Relaxed structures: Fm-3m NaF(100) on Cmcm CaPtO3(011)

4 cells of NaF(100) on 1 of CaPtO3(011), with [011] along [100]; the film is strained by −2.2% and −4.4% in the plane and +1.3% along its normal. The learned potential PET-MAD placed the film on the substrate, for up to three pairs of terminations. DFT then relaxed up to 6 Å on each side of the interface, with the rest of the substrate held and the rest of the film rigid, and the same atoms of each slab alone.

The interface (16 Ca, 32 F, 32 Na, 48 O and 16 Pt atoms), relaxed in r2SCAN+rVV10:
144
Lattice="3.142 0 0 0 12.2933 0 0 0 56" pbc="T T F"
O 1.572 2.18 7.612
O 3.141 4.692 7.552
O 3.14 7.942 8.006
Ca 1.569 5.943 8.44
Pt 0.001 3.032 8.545
Pt 1.567 9.107 8.493
Ca 1.567 0.005 8.678
O 3.138 10.443 8.772
O 3.137 1.266 9.567
O 1.572 3.839 9.613
O 0.001 6.235 10.45
O 1.572 8.82 10.479
O 1.572 11.92 11.041
Pt 3.142 0.864 11.514
Ca 3.141 3.97 11.457
Pt 1.572 7.051 11.463
Ca 0.001 10.123 11.542
O 1.57 2.077 11.986
O 1.568 5.314 12.474
O 0.001 7.874 12.503
O 1.571 10.197 13.404
O 0 0.469 13.459
O 0 3.634 13.961
Pt 1.571 4.86 14.443
Ca 1.571 7.924 14.436
Pt 0 11.007 14.443
Ca 1.571 1.796 14.45
O 0 6.086 14.925
O 0 9.251 15.427
O 1.571 11.817 15.482
O 0 1.849 16.351
O 1.571 4.415 16.406
O 1.571 7.579 16.908
Pt 1.571 2.659 17.39
Ca 0 5.742 17.397
Pt 0 8.806 17.39
Ca 0 11.869 17.383
O 1.571 10.032 17.872
O 1.571 0.903 18.374
O 0 3.469 18.429
O 1.571 5.794 19.298
O 0 8.36 19.353
O 0 11.525 19.855
Pt 1.571 0.458 20.337
Ca 1.571 3.521 20.33
Pt 0 6.604 20.337
Ca 1.571 9.687 20.344
O 0 1.684 20.819
O 0 4.848 21.321
O 1.571 7.414 21.376
O 0 9.739 22.245
O 1.571 0.012 22.3
O 1.571 3.177 22.802
Ca 0 1.339 23.291
Pt 0 4.403 23.284
Ca 0 7.467 23.277
Pt 1.571 10.549 23.284
O 1.571 5.629 23.766
O 1.571 8.793 24.268
O 0 11.36 24.323
O 1.571 1.347 25.244
O 0 3.909 25.244
O 0 7.205 25.752
Ca 1.571 5.29 26.227
Pt 1.571 8.426 26.221
Ca 1.571 11.442 26.223
Pt 3.142 2.181 26.278
O 0 9.666 26.709
O 1.571 3.014 27.257
O 0 0.413 27.362
O 3.141 5.37 28.009
O 1.571 8.021 28.154
Pt 1.57 6.191 29.053
O 1.571 11.124 29.127
Ca 3.141 3.312 29.214
Ca 0 9.206 29.159
Pt 0 0.157 29.323
O 1.571 1.391 29.654
O 3.141 7.004 30.032
O 1.57 4.523 30.089
F 0 12.199 31.446
F 0 9.252 31.55
Na 1.572 7.363 31.854
Na 1.571 10.691 31.899
Na 1.571 1.524 32.014
F 0 2.929 32.265
Na 1.571 4.582 32.293
F 0.001 6.098 32.644
F 1.57 10.659 34.179
F 1.57 1.341 34.435
Na 3.141 9.066 34.419
Na 3.141 2.963 34.51
Na 3.141 12.154 34.562
F 1.571 4.456 34.711
Na 3.141 6.047 34.722
F 1.571 7.647 34.688
F 3.141 12.152 36.823
Na 1.57 1.424 36.861
F 3.141 2.916 36.908
Na 1.57 4.481 36.926
Na 1.57 7.581 36.913
F 3.141 9.149 36.871
Na 1.57 10.624 36.904
F 3.141 6.038 36.984
F 1.57 1.419 39.224
Na 3.141 2.956 39.224
F 1.57 4.493 39.224
Na 3.141 6.029 39.224
F 1.57 7.566 39.224
Na 3.141 9.103 39.224
F 1.57 10.639 39.224
Na 3.141 12.176 39.224
Na 1.57 1.419 41.526
F 3.141 2.956 41.526
Na 1.57 4.493 41.526
F 3.141 6.029 41.526
Na 1.57 7.566 41.526
F 3.141 9.103 41.526
Na 1.57 10.639 41.526
F 3.141 12.176 41.526
F 1.57 1.419 43.829
Na 3.141 2.956 43.829
F 1.57 4.493 43.829
Na 3.141 6.029 43.829
F 1.57 7.566 43.829
Na 3.141 9.103 43.829
F 1.57 10.639 43.829
Na 3.141 12.176 43.829
Na 1.576 1.423 46.148
F 0.007 2.96 46.14
Na 1.576 4.496 46.148
F 0.007 6.033 46.14
Na 1.576 7.569 46.148
F 0.007 9.107 46.14
Na 1.576 10.643 46.148
F 0.007 12.18 46.14
Na 0 2.953 48.445
Na 0 6.027 48.445
Na 0 9.1 48.445
Na 0 12.173 48.445
F 1.572 1.417 48.489
F 1.572 4.491 48.489
F 1.572 7.564 48.489
F 1.572 10.637 48.489

The strained slab of Fm-3m NaF(100) alone (32 F and 32 Na atoms), relaxed in r2SCAN+rVV10:
64
Lattice="3.142 0 0 0 12.2933 0 0 0 30.24" pbc="T T F"
Na 1.57 1.431 7.032
F 3.14 2.968 7.015
Na 1.569 4.504 7.032
F 3.141 6.04 7.015
Na 1.569 7.577 7.03
F 3.14 9.114 7.016
Na 1.57 10.65 7.035
F 3.141 12.188 7.017
F 1.568 1.431 9.345
Na 3.138 2.967 9.338
F 1.568 4.503 9.344
Na 3.138 6.04 9.337
F 1.568 7.577 9.343
Na 3.139 9.113 9.341
F 1.568 10.65 9.345
Na 3.139 12.187 9.342
Na 1.567 1.43 11.662
F 3.14 2.967 11.661
Na 1.569 4.503 11.659
F 3.14 6.04 11.66
Na 1.569 7.576 11.661
F 3.14 9.113 11.66
Na 1.568 10.649 11.661
F 3.139 12.186 11.66
F 1.569 1.431 13.977
Na 3.14 2.967 13.977
F 1.569 4.504 13.977
Na 3.14 6.041 13.977
F 1.569 7.577 13.977
Na 3.14 9.114 13.977
F 1.569 10.651 13.977
Na 3.14 12.188 13.977
Na 1.569 1.431 16.279
F 3.14 2.967 16.279
Na 1.569 4.504 16.279
F 3.14 6.041 16.279
Na 1.569 7.577 16.279
F 3.14 9.114 16.279
Na 1.569 10.651 16.279
F 3.14 12.188 16.279
F 1.569 1.431 18.582
Na 3.14 2.967 18.582
F 1.569 4.504 18.582
Na 3.14 6.041 18.582
F 1.569 7.577 18.582
Na 3.14 9.114 18.582
F 1.569 10.651 18.582
Na 3.14 12.188 18.582
Na 1.575 1.434 20.901
F 0.006 2.972 20.893
Na 1.575 4.508 20.901
F 0.006 6.045 20.893
Na 1.575 7.581 20.901
F 0.006 9.118 20.893
Na 1.575 10.654 20.901
F 0.006 12.192 20.893
F 1.572 1.429 23.242
Na 3.142 2.965 23.198
F 1.572 4.502 23.242
Na 3.142 6.038 23.198
F 1.572 7.576 23.242
Na 3.142 9.112 23.198
F 1.572 10.649 23.242
Na 3.142 12.185 23.198
